Relaxed structures from a DFT study of Hf(OEt)4 adsorbed on Si0.5Ge0.5(100)-(2×1), with one H on each dimer atom

They can include metastable forms and reference structures, such as a clean host or a free molecule. Learned potentials proposed many of the starting structures, and made any amorphous part.

A slab (C8Ge56H68HfO4Si56), relaxed in r2SCAN+rVV10 with the first 64 atoms held:
193
Lattice="15.6507 0 0 0 15.6507 0 0 0 35" pbc="T T F"
H 3.106 1.932 5.044
H 12.511 1.949 5.015
H 0.802 1.977 5.049
H 4.72 1.985 5.044
H 7.021 1.953 5.046
H 8.6 1.961 5.017
H 10.97 1.971 5.021
H 14.876 1.952 5.017
H 0.786 5.855 5
H 3.148 5.877 5.029
H 4.722 5.863 5.037
H 7.016 5.871 5.036
H 8.607 5.855 5.006
H 10.966 5.875 5.018
H 12.543 5.861 5.042
H 14.841 5.87 5.036
H 0.775 9.786 5.017
H 3.144 9.796 5.021
H 4.685 9.774 5.015
H 7.051 9.777 5.017
H 8.627 9.803 5.049
H 10.931 9.757 5.044
H 12.545 9.81 5.044
H 14.847 9.778 5.046
H 0.782 13.68 5.006
H 3.14 13.701 5.018
H 4.718 13.687 5.042
H 7.015 13.696 5.036
H 8.612 13.68 5
H 10.973 13.703 5.029
H 12.547 13.688 5.037
H 14.841 13.697 5.036
Si 1.956 1.956 5.959
Si 5.869 1.956 5.959
Ge 9.782 1.956 5.959
Ge 13.694 1.956 5.959
Ge 1.956 5.869 5.959
Si 5.869 5.869 5.959
Ge 9.782 5.869 5.959
Si 13.694 5.869 5.959
Ge 1.956 9.782 5.959
Ge 5.869 9.782 5.959
Si 9.782 9.782 5.959
Si 13.694 9.782 5.959
Ge 1.956 13.694 5.959
Si 5.869 13.694 5.959
Ge 9.782 13.694 5.959
Si 13.694 13.694 5.959
Ge 1.956 0 7.343
Si 5.869 0 7.343
Si 9.782 0 7.343
Si 13.694 0 7.343
Si 1.956 3.913 7.343
Ge 5.869 3.913 7.343
Ge 9.782 3.913 7.343
Ge 13.694 3.913 7.343
Si 1.956 7.825 7.343
Si 5.869 7.825 7.343
Ge 9.782 7.825 7.343
Si 13.694 7.825 7.343
Ge 1.956 11.738 7.343
Ge 5.869 11.738 7.343
Si 9.782 11.738 7.343
Ge 13.694 11.738 7.343
Ge 7.826 0 8.719
Ge 0.026 3.921 8.745
Si 11.741 3.938 8.715
Si 3.89 3.965 8.706
Ge 0.002 7.827 8.726
Si 3.911 7.769 8.679
Si 11.765 7.792 8.686
Ge 7.851 11.745 8.739
Si 3.914 11.762 8.717
Si 11.717 11.789 8.701
Si 3.938 15.619 8.69
Si 11.739 15.593 8.674
Ge 7.821 3.954 8.786
Ge 7.796 7.788 8.758
Ge 15.647 11.777 8.79
Ge 15.621 15.616 8.763
Ge 11.76 1.933 9.985
Ge 3.935 1.957 9.99
Ge 3.927 9.76 9.993
Si 7.805 9.776 10.046
Ge 11.761 9.78 9.979
Si 7.804 1.958 10.058
Si 15.631 1.954 10.059
Si 3.936 5.875 10.143
Si 15.637 9.784 10.071
Si 11.764 13.7 10.133
Si 7.79 5.879 10.229
Ge 11.757 5.872 10.17
Ge 15.645 5.878 10.23
Ge 3.929 13.698 10.172
Ge 7.816 13.702 10.217
Si 15.618 13.704 10.233
Si 5.879 9.786 11.344
Si 13.696 9.759 11.349
Ge 1.948 1.935 11.373
Si 5.877 1.932 11.357
Ge 9.774 1.952 11.365
Si 13.699 1.962 11.356
Ge 1.95 9.783 11.396
Ge 9.772 9.757 11.355
Ge 2.014 5.881 11.639
Si 5.845 5.899 11.583
Ge 9.757 5.902 11.635
Si 13.687 5.867 11.641
Ge 1.932 13.722 11.646
Si 5.865 13.692 11.634
Ge 9.838 13.696 11.614
Si 13.667 13.72 11.578
Si 5.875 0.102 12.842
Si 13.707 0.118 12.823
Ge 5.845 3.812 12.848
Si 13.675 3.796 12.836
Si 13.693 7.934 12.837
Si 5.881 7.952 12.818
Si 5.854 11.621 12.816
Ge 13.666 11.636 12.84
Si 1.939 0.12 12.913
Ge 9.78 0.106 12.946
Ge 9.805 3.811 12.935
Si 9.76 7.951 12.903
Ge 9.8 11.618 12.926
Ge 1.977 3.797 12.95
Ge 1.964 7.938 12.988
Ge 1.982 11.644 12.975
Ge 3.928 0.706 14.12
Si 7.772 0.697 14.114
Si 15.623 0.689 14.074
Ge 11.806 0.763 14.147
Si 3.942 3.147 14.138
Ge 15.587 3.142 14.128
Si 11.796 3.207 14.113
Si 7.798 8.525 14.067
Ge 11.744 8.543 14.108
Si 15.582 8.536 14.114
Si 3.997 11.043 14.122
Ge 7.766 10.978 14.115
Si 11.757 10.986 14.13
Ge 7.8 3.146 14.161
Ge 4.003 8.606 14.171
Ge 15.606 10.98 14.174
H 7.724 0.161 15.507
H 15.575 0.154 15.468
H 4.019 3.649 15.54
H 11.843 3.75 15.503
H 7.753 7.989 15.46
H 11.764 7.967 15.531
H 15.489 8.002 15.504
H 11.803 11.503 15.53
H 4.136 11.614 15.487
H 3.967 0.144 15.55
H 11.866 0.218 15.584
H 7.751 3.677 15.604
H 15.512 3.655 15.575
H 1.251 5.879 15.601
H 4.117 8.076 15.604
H 7.719 11.504 15.559
H 15.471 11.511 15.607
H 3.004 5.9 15.827
C 2.045 6.006 16.354
H 1.904 12.401 16.385
O 1.964 7.291 16.892
H 13.461 9.159 16.949
H 1.989 3.946 16.998
O 2.049 10.448 16.982
H 13.957 6.716 17.065
C 2.118 11.821 17.294
C 1.917 4.946 17.429
H 3.143 12.068 17.596
H 12.379 7.06 17.792
H 0.951 5.033 17.934
C 13.454 7.219 17.895
C 13.782 8.699 17.894
Hf 1.407 8.838 17.889
O 15.155 8.913 18.062
H 0.118 11.971 18.093
H 2.709 5.063 18.171
C 1.143 12.206 18.39
H 1.203 13.275 18.605
H 13.243 9.209 18.702
H 13.783 6.76 18.829
H 1.368 11.664 19.314
O 2.136 8.787 19.664
C 2.128 8.715 21.064
H 0.191 7.783 21.226
H 0.154 9.548 21.306
H 2.69 7.827 21.376
H 2.656 9.589 21.465
C 0.715 8.661 21.609
H 0.723 8.611 22.699

A slab (C8Ge56H68HfO4Si56), relaxed in r2SCAN+rVV10 with the first 64 atoms held:
193
Lattice="15.6507 0 0 0 15.6507 0 0 0 35" pbc="T T F"
H 3.106 1.932 5.044
H 12.511 1.949 5.015
H 0.802 1.977 5.049
H 4.72 1.985 5.044
H 7.021 1.953 5.046
H 8.6 1.961 5.017
H 10.97 1.971 5.021
H 14.876 1.952 5.017
H 0.786 5.855 5
H 3.148 5.877 5.029
H 4.722 5.863 5.037
H 7.016 5.871 5.036
H 8.607 5.855 5.006
H 10.966 5.875 5.018
H 12.543 5.861 5.042
H 14.841 5.87 5.036
H 0.775 9.786 5.017
H 3.144 9.796 5.021
H 4.685 9.774 5.015
H 7.051 9.777 5.017
H 8.627 9.803 5.049
H 10.931 9.757 5.044
H 12.545 9.81 5.044
H 14.847 9.778 5.046
H 0.782 13.68 5.006
H 3.14 13.701 5.018
H 4.718 13.687 5.042
H 7.015 13.696 5.036
H 8.612 13.68 5
H 10.973 13.703 5.029
H 12.547 13.688 5.037
H 14.841 13.697 5.036
Si 1.956 1.956 5.959
Si 5.869 1.956 5.959
Ge 9.782 1.956 5.959
Ge 13.694 1.956 5.959
Ge 1.956 5.869 5.959
Si 5.869 5.869 5.959
Ge 9.782 5.869 5.959
Si 13.694 5.869 5.959
Ge 1.956 9.782 5.959
Ge 5.869 9.782 5.959
Si 9.782 9.782 5.959
Si 13.694 9.782 5.959
Ge 1.956 13.694 5.959
Si 5.869 13.694 5.959
Ge 9.782 13.694 5.959
Si 13.694 13.694 5.959
Ge 1.956 0 7.343
Si 5.869 0 7.343
Si 9.782 0 7.343
Si 13.694 0 7.343
Si 1.956 3.913 7.343
Ge 5.869 3.913 7.343
Ge 9.782 3.913 7.343
Ge 13.694 3.913 7.343
Si 1.956 7.825 7.343
Si 5.869 7.825 7.343
Ge 9.782 7.825 7.343
Si 13.694 7.825 7.343
Ge 1.956 11.738 7.343
Ge 5.869 11.738 7.343
Si 9.782 11.738 7.343
Ge 13.694 11.738 7.343
Ge 7.826 0 8.718
Ge 0.026 3.922 8.745
Si 11.74 3.939 8.715
Si 3.89 3.966 8.707
Ge 0.002 7.826 8.725
Si 3.911 7.768 8.68
Si 11.765 7.791 8.686
Ge 7.851 11.744 8.74
Si 3.914 11.761 8.717
Si 11.716 11.788 8.7
Si 3.938 15.62 8.69
Si 11.738 15.593 8.672
Ge 7.821 3.955 8.787
Ge 7.795 7.788 8.758
Ge 15.647 11.777 8.789
Ge 15.621 15.617 8.762
Ge 11.758 1.932 9.982
Ge 3.934 1.957 9.99
Ge 3.927 9.758 9.996
Si 7.805 9.775 10.05
Ge 11.762 9.779 9.978
Si 7.804 1.958 10.057
Si 15.63 1.954 10.059
Si 3.934 5.876 10.147
Si 15.636 9.784 10.069
Si 11.764 13.7 10.13
Si 7.792 5.881 10.232
Ge 11.757 5.874 10.171
Ge 15.644 5.878 10.231
Ge 3.93 13.698 10.171
Ge 7.816 13.702 10.216
Si 15.619 13.705 10.231
Si 5.879 9.787 11.349
Si 13.697 9.759 11.348
Ge 1.948 1.935 11.373
Si 5.877 1.931 11.354
Ge 9.773 1.952 11.364
Si 13.697 1.96 11.352
Ge 1.948 9.778 11.395
Ge 9.776 9.752 11.356
Ge 2.011 5.88 11.643
Si 5.845 5.899 11.585
Ge 9.758 5.905 11.64
Si 13.686 5.87 11.643
Ge 1.933 13.722 11.643
Si 5.865 13.693 11.634
Ge 9.838 13.698 11.609
Si 13.666 13.719 11.573
Si 5.875 0.103 12.842
Si 13.704 0.115 12.816
Ge 5.846 3.811 12.846
Si 13.672 3.794 12.83
Si 13.698 7.938 12.84
Si 5.886 7.952 12.825
Si 5.855 11.623 12.821
Ge 13.667 11.638 12.836
Si 1.94 0.119 12.912
Ge 9.779 0.105 12.945
Ge 9.805 3.811 12.935
Si 9.766 7.953 12.913
Ge 9.805 11.62 12.916
Ge 1.974 3.795 12.955
Ge 1.949 7.937 12.995
Ge 1.98 11.643 12.967
Ge 3.928 0.706 14.12
Si 7.772 0.697 14.113
Si 15.621 0.68 14.067
Ge 11.806 0.76 14.144
Si 3.945 3.148 14.136
Ge 15.579 3.13 14.123
Si 11.796 3.204 14.111
Si 7.803 8.534 14.073
Ge 11.753 8.549 14.118
Si 15.574 8.537 14.137
Ge 7.776 10.989 14.112
Si 11.758 10.992 14.126
Si 3.992 11.05 14.123
Ge 7.8 3.146 14.161
Ge 3.995 8.609 14.161
Ge 15.607 10.98 14.167
H 15.571 0.146 15.462
H 7.724 0.16 15.506
H 4.032 3.655 15.536
H 11.846 3.746 15.501
H 7.758 7.995 15.466
H 11.792 7.988 15.549
H 15.463 8.021 15.529
H 7.744 11.536 15.548
H 11.799 11.519 15.522
H 4.115 11.621 15.491
H 3.969 0.143 15.55
H 11.867 0.215 15.58
H 15.481 3.626 15.573
H 7.748 3.677 15.603
H 2.704 5.839 15.557
H 4.109 8.071 15.6
H 15.481 11.527 15.594
H 0.939 5.825 15.661
C 1.858 5.928 16.255
H 1.853 12.243 16.437
H 5.871 9.981 16.729
H 1.923 3.847 16.838
O 1.875 7.195 16.842
O 2.19 10.324 17.056
C 1.929 4.835 17.303
C 2.075 11.696 17.362
H 6.121 7.632 17.543
H 7.378 9.781 17.635
C 6.289 9.772 17.717
H 3.04 12.072 17.728
H 2.847 4.931 17.888
Hf 2.531 8.626 17.949
H 1.075 4.903 17.979
H 0.026 11.592 18.019
C 5.797 8.432 18.222
O 4.4 8.412 18.318
H 5.984 10.574 18.392
C 0.989 11.952 18.388
H 0.902 13.021 18.597
H 6.223 8.215 19.209
H 1.21 11.431 19.322
H 15.067 7.111 19.436
O 1.611 8.636 19.63
H 0.686 6.189 20.255
C 15.634 7.017 20.364
C 0.726 8.304 20.663
H 0.016 9.129 20.799
H 14.94 6.775 21.172
H 1.293 8.206 21.598

A slab (C8Ge56H68HfO4Si56), relaxed in r2SCAN+rVV10 with the first 64 atoms held:
193
Lattice="15.6507 0 0 0 15.6507 0 0 0 35" pbc="T T F"
H 3.106 1.932 5.044
H 12.511 1.949 5.015
H 0.802 1.977 5.049
H 4.72 1.985 5.044
H 7.021 1.953 5.046
H 8.6 1.961 5.017
H 10.97 1.971 5.021
H 14.876 1.952 5.017
H 0.786 5.855 5
H 3.148 5.877 5.029
H 4.722 5.863 5.037
H 7.016 5.871 5.036
H 8.607 5.855 5.006
H 10.966 5.875 5.018
H 12.543 5.861 5.042
H 14.841 5.87 5.036
H 0.775 9.786 5.017
H 3.144 9.796 5.021
H 4.685 9.774 5.015
H 7.051 9.777 5.017
H 8.627 9.803 5.049
H 10.931 9.757 5.044
H 12.545 9.81 5.044
H 14.847 9.778 5.046
H 0.782 13.68 5.006
H 3.14 13.701 5.018
H 4.718 13.687 5.042
H 7.015 13.696 5.036
H 8.612 13.68 5
H 10.973 13.703 5.029
H 12.547 13.688 5.037
H 14.841 13.697 5.036
Si 1.956 1.956 5.959
Si 5.869 1.956 5.959
Ge 9.782 1.956 5.959
Ge 13.694 1.956 5.959
Ge 1.956 5.869 5.959
Si 5.869 5.869 5.959
Ge 9.782 5.869 5.959
Si 13.694 5.869 5.959
Ge 1.956 9.782 5.959
Ge 5.869 9.782 5.959
Si 9.782 9.782 5.959
Si 13.694 9.782 5.959
Ge 1.956 13.694 5.959
Si 5.869 13.694 5.959
Ge 9.782 13.694 5.959
Si 13.694 13.694 5.959
Ge 1.956 0 7.343
Si 5.869 0 7.343
Si 9.782 0 7.343
Si 13.694 0 7.343
Si 1.956 3.913 7.343
Ge 5.869 3.913 7.343
Ge 9.782 3.913 7.343
Ge 13.694 3.913 7.343
Si 1.956 7.825 7.343
Si 5.869 7.825 7.343
Ge 9.782 7.825 7.343
Si 13.694 7.825 7.343
Ge 1.956 11.738 7.343
Ge 5.869 11.738 7.343
Si 9.782 11.738 7.343
Ge 13.694 11.738 7.343
Ge 7.827 0 8.723
Ge 0.024 3.918 8.742
Si 11.739 3.941 8.719
Si 3.892 3.963 8.703
Ge 0.001 7.822 8.718
Si 3.913 7.765 8.672
Si 11.763 7.795 8.693
Ge 7.852 11.743 8.744
Si 3.914 11.764 8.711
Si 11.716 11.785 8.707
Si 3.939 15.619 8.686
Si 11.738 15.593 8.678
Ge 7.822 3.957 8.79
Ge 7.797 7.793 8.765
Ge 15.646 11.78 8.785
Ge 15.621 15.616 8.758
Ge 11.757 1.935 9.989
Ge 3.936 1.954 9.984
Ge 3.933 9.758 9.976
Ge 11.754 9.779 9.998
Si 7.806 1.961 10.063
Si 15.629 1.95 10.054
Si 3.941 5.873 10.135
Si 7.81 9.778 10.064
Si 15.632 9.782 10.052
Si 11.764 13.697 10.138
Si 7.796 5.883 10.239
Ge 11.751 5.875 10.18
Ge 15.639 5.875 10.222
Ge 3.929 13.7 10.165
Ge 7.816 13.7 10.223
Si 15.619 13.707 10.226
Si 5.869 9.788 11.345
Si 13.706 9.756 11.348
Ge 1.948 1.928 11.362
Si 5.874 1.931 11.355
Ge 9.774 1.959 11.375
Si 13.701 1.961 11.355
Ge 1.95 9.78 11.357
Ge 9.771 9.759 11.395
Ge 2.013 5.871 11.613
Si 5.845 5.899 11.583
Si 13.687 5.867 11.642
Ge 1.933 13.728 11.636
Si 5.856 13.691 11.633
Ge 9.838 13.689 11.623
Si 13.674 13.72 11.575
Ge 9.756 5.912 11.663
Si 5.868 0.101 12.84
Si 13.712 0.117 12.822
Ge 5.839 3.811 12.847
Si 13.68 3.795 12.834
Si 13.702 7.933 12.841
Si 5.886 7.952 12.818
Si 5.848 11.623 12.819
Ge 13.67 11.635 12.833
Si 1.94 0.122 12.912
Ge 9.78 0.103 12.945
Ge 1.975 3.794 12.927
Ge 1.96 7.935 12.937
Ge 1.979 11.635 12.933
Ge 9.804 3.813 12.96
Si 9.757 7.954 12.956
Ge 9.797 11.629 12.968
Ge 3.925 0.716 14.121
Si 7.768 0.683 14.109
Si 15.626 0.696 14.074
Ge 11.809 0.753 14.146
Ge 15.597 3.15 14.125
Si 3.93 3.16 14.135
Si 11.809 3.196 14.116
Si 7.779 8.539 14.098
Si 15.605 8.524 14.102
Ge 3.983 8.592 14.14
Ge 11.767 8.562 14.124
Si 3.974 11.035 14.104
Ge 7.746 10.986 14.134
Si 11.778 10.999 14.144
Ge 7.785 3.128 14.161
Ge 15.621 10.973 14.154
H 7.719 0.148 15.503
H 15.578 0.16 15.467
H 3.974 3.683 15.532
H 11.892 3.729 15.507
H 10.414 5.858 15.549
H 7.67 8.022 15.49
H 15.573 7.98 15.491
H 11.916 11.532 15.526
H 4.024 11.579 15.493
H 3.964 0.153 15.551
H 11.869 0.208 15.583
H 7.689 3.63 15.611
H 15.552 3.676 15.57
H 4.04 8.047 15.577
H 11.848 8.012 15.558
H 7.612 11.53 15.559
H 15.566 11.5 15.599
H 8.673 5.834 15.856
C 9.652 5.95 16.34
H 9.884 12.333 16.371
H 9.784 3.879 16.94
H 13.339 6.562 16.944
O 9.729 7.226 16.902
O 9.818 10.369 16.946
H 13.949 8.983 17.051
C 9.742 11.737 17.282
C 9.855 4.873 17.387
H 14.942 6.769 17.668
H 8.733 11.959 17.654
H 10.841 4.972 17.847
C 13.877 6.963 17.807
Hf 10.353 8.746 17.896
C 13.614 8.45 17.952
H 11.786 11.918 17.952
H 9.096 4.957 18.167
O 12.253 8.704 18.159
C 10.779 12.127 18.319
H 10.71 13.192 18.554
H 13.542 6.432 18.7
H 14.183 8.855 18.797
H 10.629 11.566 19.247
O 9.532 8.797 19.625
H 7.041 9.774 19.585
H 8.119 10.958 20.341
C 7.629 9.992 20.479
C 8.659 8.904 20.712
H 8.162 7.94 20.871
H 6.949 10.069 21.33
H 9.243 9.122 21.616

A slab (C8Ge56H68HfO4Si56), relaxed in r2SCAN+rVV10 with the first 64 atoms held:
193
Lattice="15.6507 0 0 0 15.6507 0 0 0 35" pbc="T T F"
H 3.106 1.932 5.044
H 12.511 1.949 5.015
H 0.802 1.977 5.049
H 4.72 1.985 5.044
H 7.021 1.953 5.046
H 8.6 1.961 5.017
H 10.97 1.971 5.021
H 14.876 1.952 5.017
H 0.786 5.855 5
H 3.148 5.877 5.029
H 4.722 5.863 5.037
H 7.016 5.871 5.036
H 8.607 5.855 5.006
H 10.966 5.875 5.018
H 12.543 5.861 5.042
H 14.841 5.87 5.036
H 0.775 9.786 5.017
H 3.144 9.796 5.021
H 4.685 9.774 5.015
H 7.051 9.777 5.017
H 8.627 9.803 5.049
H 10.931 9.757 5.044
H 12.545 9.81 5.044
H 14.847 9.778 5.046
H 0.782 13.68 5.006
H 3.14 13.701 5.018
H 4.718 13.687 5.042
H 7.015 13.696 5.036
H 8.612 13.68 5
H 10.973 13.703 5.029
H 12.547 13.688 5.037
H 14.841 13.697 5.036
Si 1.956 1.956 5.959
Si 5.869 1.956 5.959
Ge 9.782 1.956 5.959
Ge 13.694 1.956 5.959
Ge 1.956 5.869 5.959
Si 5.869 5.869 5.959
Ge 9.782 5.869 5.959
Si 13.694 5.869 5.959
Ge 1.956 9.782 5.959
Ge 5.869 9.782 5.959
Si 9.782 9.782 5.959
Si 13.694 9.782 5.959
Ge 1.956 13.694 5.959
Si 5.869 13.694 5.959
Ge 9.782 13.694 5.959
Si 13.694 13.694 5.959
Ge 1.956 0 7.343
Si 5.869 0 7.343
Si 9.782 0 7.343
Si 13.694 0 7.343
Si 1.956 3.913 7.343
Ge 5.869 3.913 7.343
Ge 9.782 3.913 7.343
Ge 13.694 3.913 7.343
Si 1.956 7.825 7.343
Si 5.869 7.825 7.343
Ge 9.782 7.825 7.343
Si 13.694 7.825 7.343
Ge 1.956 11.738 7.343
Ge 5.869 11.738 7.343
Si 9.782 11.738 7.343
Ge 13.694 11.738 7.343
Ge 0.026 3.918 8.74
Si 11.739 3.938 8.713
Si 3.892 3.96 8.704
Ge 0 7.827 8.72
Si 3.915 7.768 8.675
Si 11.765 7.795 8.688
Ge 7.85 11.747 8.744
Si 3.915 11.766 8.717
Si 11.717 11.79 8.706
Si 3.94 15.618 8.69
Ge 7.825 15.649 8.723
Si 11.739 15.592 8.677
Ge 7.82 3.951 8.787
Ge 7.794 7.792 8.76
Ge 15.646 11.781 8.789
Ge 15.619 15.615 8.762
Ge 11.758 1.934 9.985
Ge 3.937 1.953 9.99
Ge 3.936 9.76 9.985
Ge 11.763 9.782 9.988
Si 7.804 1.956 10.064
Si 15.63 1.952 10.055
Si 3.943 5.873 10.132
Si 7.802 9.779 10.055
Si 15.629 9.786 10.06
Si 11.767 13.699 10.143
Si 7.788 5.879 10.226
Ge 11.755 5.874 10.164
Ge 15.642 5.876 10.215
Ge 3.929 13.7 10.178
Ge 7.817 13.702 10.231
Si 15.615 13.706 10.237
Si 13.7 1.968 11.35
Ge 1.948 1.924 11.367
Si 5.876 1.933 11.363
Ge 9.775 1.947 11.37
Ge 1.951 9.78 11.363
Si 5.874 9.79 11.359
Ge 9.772 9.757 11.361
Si 13.701 9.761 11.36
Ge 2.017 5.869 11.606
Si 5.845 5.895 11.583
Ge 9.753 5.9 11.627
Si 13.687 5.869 11.628
Ge 1.929 13.732 11.649
Si 5.862 13.694 11.649
Ge 9.842 13.7 11.63
Si 13.669 13.723 11.594
Si 13.708 0.132 12.822
Si 13.677 3.809 12.823
Si 5.883 7.946 12.825
Si 13.699 7.924 12.836
Si 5.852 11.622 12.844
Si 1.931 0.127 12.931
Si 5.873 0.108 12.855
Ge 1.978 3.798 12.922
Ge 5.843 3.812 12.857
Ge 9.804 3.814 12.929
Ge 1.96 7.927 12.934
Si 9.758 7.943 12.899
Ge 1.976 11.633 12.942
Ge 9.806 11.616 12.937
Ge 13.669 11.634 12.865
Ge 9.792 0.11 12.968
Ge 3.923 0.72 14.13
Si 7.775 0.7 14.123
Si 15.612 0.722 14.078
Si 3.928 3.165 14.138
Si 11.8 3.226 14.101
Ge 15.594 3.17 14.111
Si 7.802 8.518 14.073
Ge 11.745 8.52 14.105
Si 15.603 8.504 14.101
Ge 3.979 8.585 14.146
Si 3.969 11.029 14.117
Ge 7.773 10.972 14.129
Si 11.758 10.96 14.14
Ge 11.822 0.789 14.155
Ge 7.803 3.151 14.164
Ge 15.626 10.95 14.165
H 7.722 0.168 15.518
H 15.524 0.228 15.477
H 3.966 3.691 15.535
H 11.847 3.777 15.488
H 11.769 7.94 15.528
H 7.76 7.98 15.465
H 15.568 7.953 15.489
H 11.81 11.444 15.548
H 4.014 11.569 15.509
H 3.964 0.16 15.562
H 11.93 0.281 15.594
H 7.758 3.684 15.606
H 15.552 3.7 15.554
H 4.034 8.038 15.582
H 7.729 11.491 15.576
H 15.566 11.453 15.612
H 10.432 13.537 15.715
H 1.282 13.572 15.778
H 13.629 9.561 16.401
C 1.003 13.803 16.818
C 10.697 13.775 16.758
O 12.091 13.733 16.896
O 15.257 13.762 16.935
H 10.348 14.799 16.944
H 1.35 14.825 17.018
C 13.742 9.753 17.478
H 1.363 11.804 17.546
H 10.315 11.783 17.492
H 8.921 12.871 17.593
O 13.701 11.133 17.701
C 10.006 12.81 17.701
H 2.764 12.882 17.667
H 14.729 9.371 17.767
C 1.677 12.828 17.764
Hf 13.671 13.04 17.78
H 11.667 9.397 17.932
H 12.699 7.964 18.071
C 12.65 9.04 18.248
H 10.263 13.044 18.738
H 1.411 13.059 18.799
H 12.758 9.223 19.318
O 13.645 13.518 19.637
H 14.371 11.332 21.007
H 12.608 11.469 21.031
C 13.642 13.36 21.029
C 13.534 11.899 21.419
H 14.562 13.795 21.437
H 12.802 13.928 21.448
H 13.54 11.788 22.505

A slab (C8Ge56H68HfO4Si56), relaxed in r2SCAN+rVV10 with the first 64 atoms held:
193
Lattice="15.6507 0 0 0 15.6507 0 0 0 35" pbc="T T F"
H 3.106 1.932 5.044
H 12.511 1.949 5.015
H 0.802 1.977 5.049
H 4.72 1.985 5.044
H 7.021 1.953 5.046
H 8.6 1.961 5.017
H 10.97 1.971 5.021
H 14.876 1.952 5.017
H 0.786 5.855 5
H 3.148 5.877 5.029
H 4.722 5.863 5.037
H 7.016 5.871 5.036
H 8.607 5.855 5.006
H 10.966 5.875 5.018
H 12.543 5.861 5.042
H 14.841 5.87 5.036
H 0.775 9.786 5.017
H 3.144 9.796 5.021
H 4.685 9.774 5.015
H 7.051 9.777 5.017
H 8.627 9.803 5.049
H 10.931 9.757 5.044
H 12.545 9.81 5.044
H 14.847 9.778 5.046
H 0.782 13.68 5.006
H 3.14 13.701 5.018
H 4.718 13.687 5.042
H 7.015 13.696 5.036
H 8.612 13.68 5
H 10.973 13.703 5.029
H 12.547 13.688 5.037
H 14.841 13.697 5.036
Si 1.956 1.956 5.959
Si 5.869 1.956 5.959
Ge 9.782 1.956 5.959
Ge 13.694 1.956 5.959
Ge 1.956 5.869 5.959
Si 5.869 5.869 5.959
Ge 9.782 5.869 5.959
Si 13.694 5.869 5.959
Ge 1.956 9.782 5.959
Ge 5.869 9.782 5.959
Si 9.782 9.782 5.959
Si 13.694 9.782 5.959
Ge 1.956 13.694 5.959
Si 5.869 13.694 5.959
Ge 9.782 13.694 5.959
Si 13.694 13.694 5.959
Ge 1.956 0 7.343
Si 5.869 0 7.343
Si 9.782 0 7.343
Si 13.694 0 7.343
Si 1.956 3.913 7.343
Ge 5.869 3.913 7.343
Ge 9.782 3.913 7.343
Ge 13.694 3.913 7.343
Si 1.956 7.825 7.343
Si 5.869 7.825 7.343
Ge 9.782 7.825 7.343
Si 13.694 7.825 7.343
Ge 1.956 11.738 7.343
Ge 5.869 11.738 7.343
Si 9.782 11.738 7.343
Ge 13.694 11.738 7.343
Ge 0.024 3.921 8.742
Si 11.738 3.932 8.722
Si 3.895 3.956 8.71
Ge 0 7.824 8.722
Si 3.91 7.769 8.668
Si 11.769 7.796 8.683
Ge 7.85 11.741 8.743
Si 3.912 11.757 8.709
Si 11.72 11.783 8.698
Si 3.943 15.631 8.695
Ge 7.825 15.646 8.72
Si 11.737 15.603 8.682
Ge 7.821 3.957 8.79
Ge 7.794 7.787 8.76
Ge 15.645 11.78 8.789
Ge 15.62 15.617 8.761
Ge 11.731 1.935 10.021
Ge 3.966 1.957 10.023
Ge 3.934 9.756 9.985
Ge 11.763 9.778 9.987
Si 7.801 1.954 10.057
Si 15.627 1.954 10.055
Si 3.934 5.881 10.122
Si 7.803 9.773 10.057
Si 15.628 9.784 10.061
Ge 3.917 13.693 10.149
Si 11.778 13.693 10.118
Si 7.792 5.883 10.236
Ge 11.764 5.881 10.157
Ge 15.64 5.876 10.225
Ge 7.815 13.698 10.224
Si 15.616 13.707 10.234
Ge 1.95 1.935 11.363
Si 5.92 1.95 11.41
Ge 9.727 1.966 11.412
Si 13.697 1.968 11.359
Ge 9.774 9.747 11.364
Ge 1.949 9.777 11.365
Si 5.873 9.783 11.358
Si 13.7 9.76 11.36
Ge 2.015 5.87 11.614
Si 5.824 5.893 11.565
Ge 9.779 5.897 11.62
Si 13.686 5.869 11.64
Ge 1.934 13.73 11.638
Si 5.835 13.682 11.616
Ge 9.864 13.69 11.592
Si 13.668 13.723 11.585
Si 5.837 0.083 12.842
Si 13.709 0.127 12.828
Si 13.675 3.801 12.841
Si 5.88 7.934 12.818
Si 13.697 7.932 12.848
Si 5.848 11.622 12.832
Si 1.941 0.129 12.91
Ge 9.811 0.09 12.944
Ge 1.985 3.794 12.935
Ge 5.886 3.847 12.872
Ge 1.955 7.93 12.947
Si 9.767 7.935 12.908
Ge 1.981 11.636 12.935
Ge 9.803 11.62 12.92
Ge 13.667 11.639 12.856
Ge 9.766 3.839 12.951
Ge 3.913 0.724 14.143
Si 15.628 0.702 14.075
Si 3.953 3.176 14.135
Si 11.779 3.231 14.101
Ge 15.599 3.156 14.126
Si 7.8 8.509 14.065
Ge 11.746 8.54 14.123
Si 15.597 8.524 14.115
Ge 3.984 8.584 14.146
Si 3.973 11.029 14.112
Ge 7.772 10.963 14.11
Si 11.752 10.985 14.135
Si 7.773 15.405 14.137
Ge 11.816 0.785 14.163
Ge 15.627 10.973 14.162
Ge 7.803 3.771 14.396
H 7.755 13.929 14.367
H 7.799 5.276 14.804
H 15.583 0.165 15.469
H 3.98 3.697 15.535
H 11.842 3.767 15.494
H 7.752 7.995 15.466
H 15.551 7.99 15.509
H 11.787 11.51 15.534
H 4.02 11.574 15.502
H 3.934 0.115 15.551
H 11.88 0.235 15.598
H 15.556 3.674 15.574
H 4.043 8.042 15.584
H 11.785 7.979 15.554
H 7.733 11.487 15.559
H 15.581 11.502 15.606
O 7.74 0.356 15.736
H 9.526 13.932 16.031
H 7.063 14.193 16.501
H 6.573 5.984 16.734
Hf 7.354 2.385 16.793
C 7.783 14.966 16.78
C 9.178 14.424 16.942
H 9.036 5.868 17.067
O 5.634 1.599 17.203
H 9.865 15.231 17.197
H 3.607 1.796 17.292
O 7.026 4.134 17.458
C 6.99 5.524 17.639
H 9.188 13.684 17.745
H 7.429 15.438 17.697
H 11.517 2.18 17.849
O 8.87 1.911 17.89
H 10.788 3.789 17.918
C 8.375 6.074 17.913
C 4.467 1.75 17.972
H 8.337 7.155 18.062
H 4.257 15.3 18.387
H 4.502 2.705 18.514
C 10.984 2.882 18.493
H 6.311 5.752 18.468
H 8.801 5.614 18.807
C 4.304 0.592 18.935
C 9.684 2.275 18.978
H 11.628 3.139 19.337
H 3.385 0.7 19.515
H 5.146 0.547 19.628
H 9.883 1.381 19.582
H 9.146 2.989 19.616
